Relaxed structures: Fm-3m GeTe(110) on Ama2 Sr2GeSe4(010)

3 cells of GeTe(110) on 1 of Sr2GeSe4(010), with [1-1-2] along [001]; the film is strained by +2.2% and +0.0% in the plane and −0.3% along its normal. The learned potential PET-MAD placed the film on the substrate, for up to three pairs of terminations. DFT then relaxed up to 6 Å on each side of the interface, with the rest of the substrate held and the rest of the film rigid, and the same atoms of each slab alone.

The interface (41 Ge, 32 Se, 16 Sr and 33 Te atoms), relaxed in r2SCAN+rVV10:
122
Lattice="7.4389 0 0 0 10.2944 0 0 0 57.6" pbc="T T F"
Sr 0.286 0.104 7.194
Se 5.981 2.559 7.311
Se 1.189 7.544 7.269
Sr 3.903 7.481 8.71
Se 2.924 4.494 8.808
Se 2.708 0.74 8.856
Ge 4.27 2.562 8.905
Ge 0.185 7.567 9.427
Se 6.202 9.454 9.528
Se 6.27 5.707 9.677
Sr 0.462 3.074 9.841
Se 5.234 2.413 11.073
Se 1.916 7.646 11.074
Sr 3.647 10.262 11.841
Sr 3.89 5.057 11.882
Se 1.979 2.574 12.578
Se 5.119 7.721 12.64
Sr 0.406 7.721 13.857
Se 6.375 0.625 14.142
Se 6.375 4.522 14.142
Ge 0.275 2.574 14.225
Ge 3.994 7.721 14.737
Se 2.655 5.773 14.821
Se 2.655 9.669 14.821
Sr 4.126 2.574 15.105
Se 1.399 2.574 16.322
Se 5.699 7.721 16.384
Sr 0.002 0 17.121
Sr 0.002 5.147 17.121
Se 5.699 2.574 17.857
Se 1.399 7.721 17.92
Sr 4.126 7.721 19.137
Se 2.655 0.625 19.421
Se 2.655 4.522 19.421
Ge 3.994 2.574 19.505
Ge 0.275 7.721 20.017
Se 6.375 5.773 20.1
Se 6.375 9.669 20.1
Sr 0.406 2.574 20.385
Se 5.119 2.574 21.602
Se 1.979 7.721 21.664
Sr 3.641 5.067 22.421
Sr 3.814 10.26 22.407
Se 1.949 2.479 23.168
Se 5.143 7.581 23.219
Sr 0.402 8.089 24.427
Se 6.229 0.49 24.56
Ge 0.131 2.394 24.687
Se 6.178 4.295 24.718
Se 2.533 5.835 25.281
Ge 4.01 7.687 25.293
Se 2.783 9.659 25.491
Sr 4.126 2.254 26.002
Se 1.192 2.228 26.834
Se 5.719 7.402 26.946
Sr 0.323 5.071 27.22
Ge 5.826 8.856 29.113
Te 5.538 3.776 29.242
Te 3.231 0.571 29.384
Ge 3.441 5.453 29.396
Te 0.768 7.533 29.373
Ge 0.962 2.094 29.625
Te 4.472 7.37 31.135
Ge 4.593 2.073 31.316
Ge 7.161 5.725 31.302
Ge 2.183 9.086 31.27
Te 6.955 0.521 31.449
Te 2.055 4.074 31.396
Ge 0.845 2.039 33.54
Te 0.706 7.382 33.518
Te 3.196 0.544 33.575
Te 5.704 3.995 33.584
Ge 3.407 5.49 33.645
Ge 5.908 8.991 33.618
Te 6.944 0.551 35.605
Ge 4.464 2.267 35.605
Te 1.984 3.982 35.605
Ge 6.944 5.698 35.605
Te 4.464 7.414 35.605
Ge 1.984 9.13 35.605
Te 3.224 0.551 37.7
Ge 0.745 2.267 37.7
Te 5.704 3.982 37.7
Ge 3.224 5.698 37.7
Te 0.745 7.414 37.7
Ge 5.704 9.13 37.7
Te 6.944 0.551 39.795
Ge 4.464 2.267 39.795
Te 1.984 3.982 39.795
Ge 6.944 5.698 39.795
Te 4.464 7.414 39.795
Ge 1.984 9.13 39.795
Te 3.224 0.551 41.891
Ge 0.745 2.267 41.891
Te 5.704 3.982 41.891
Ge 3.224 5.698 41.891
Te 0.745 7.414 41.891
Ge 5.704 9.13 41.891
Te 6.944 0.551 43.986
Ge 4.464 2.267 43.986
Te 1.984 3.982 43.986
Ge 6.944 5.698 43.986
Te 4.464 7.414 43.986
Ge 1.984 9.13 43.986
Ge 0.549 2.381 45.935
Ge 3.029 5.812 45.935
Ge 5.508 9.243 45.935
Te 3.288 0.518 46.009
Te 5.767 3.95 46.009
Te 0.808 7.381 46.009
Te 7.009 0.513 48.283
Te 2.05 3.944 48.283
Te 4.529 7.376 48.283
Ge 4.391 2.319 48.492
Ge 6.871 5.75 48.492
Ge 1.911 9.182 48.492
Ge 0.586 2.373 50.106
Ge 3.066 5.804 50.106
Ge 5.545 9.236 50.106
Te 3.313 0.504 50.361
Te 5.793 3.936 50.361
Te 0.834 7.367 50.361

The strained slab of Fm-3m GeTe(110) alone (33 Ge and 33 Te atoms), relaxed in r2SCAN+rVV10:
66
Lattice="7.4389 0 0 0 10.2944 0 0 0 34.56" pbc="T T F"
Te 3.357 0.45 6.791
Te 5.837 3.882 6.795
Te 0.877 7.315 6.791
Ge 0.604 2.332 7.018
Ge 3.082 5.765 7.019
Ge 5.563 9.195 7.017
Ge 4.45 2.262 8.649
Ge 6.931 5.697 8.649
Ge 1.972 9.127 8.648
Te 7.048 0.45 8.85
Te 2.089 3.882 8.851
Te 4.569 7.314 8.85
Te 3.326 0.464 11.048
Te 5.806 3.895 11.047
Te 0.847 7.327 11.048
Ge 0.579 2.33 11.139
Ge 3.059 5.762 11.139
Ge 5.539 9.193 11.14
Te 6.999 0.482 13.09
Ge 4.52 2.198 13.09
Te 2.04 3.914 13.09
Ge 6.999 5.63 13.09
Te 4.52 7.345 13.09
Ge 2.04 9.061 13.09
Te 3.28 0.482 15.186
Ge 0.8 2.198 15.186
Te 5.76 3.914 15.186
Ge 3.28 5.63 15.186
Te 0.8 7.345 15.186
Ge 5.76 9.061 15.186
Te 6.999 0.482 17.281
Ge 4.52 2.198 17.281
Te 2.04 3.914 17.281
Ge 6.999 5.63 17.281
Te 4.52 7.345 17.281
Ge 2.04 9.061 17.281
Te 3.28 0.482 19.377
Ge 0.8 2.198 19.377
Te 5.76 3.914 19.377
Ge 3.28 5.63 19.377
Te 0.8 7.345 19.377
Ge 5.76 9.061 19.377
Te 6.999 0.482 21.472
Ge 4.52 2.198 21.472
Te 2.04 3.914 21.472
Ge 6.999 5.63 21.472
Te 4.52 7.345 21.472
Ge 2.04 9.061 21.472
Ge 0.605 2.312 23.42
Ge 3.084 5.743 23.42
Ge 5.564 9.175 23.42
Te 3.343 0.45 23.495
Te 5.823 3.881 23.495
Te 0.864 7.313 23.495
Te 7.065 0.444 25.769
Te 2.105 3.876 25.769
Te 4.585 7.307 25.769
Ge 4.447 2.25 25.977
Ge 6.926 5.682 25.977
Ge 1.967 9.113 25.977
Ge 0.642 2.304 27.592
Ge 3.121 5.736 27.592
Ge 5.601 9.167 27.592
Te 3.369 0.436 27.847
Te 5.849 3.867 27.847
Te 0.889 7.298 27.847
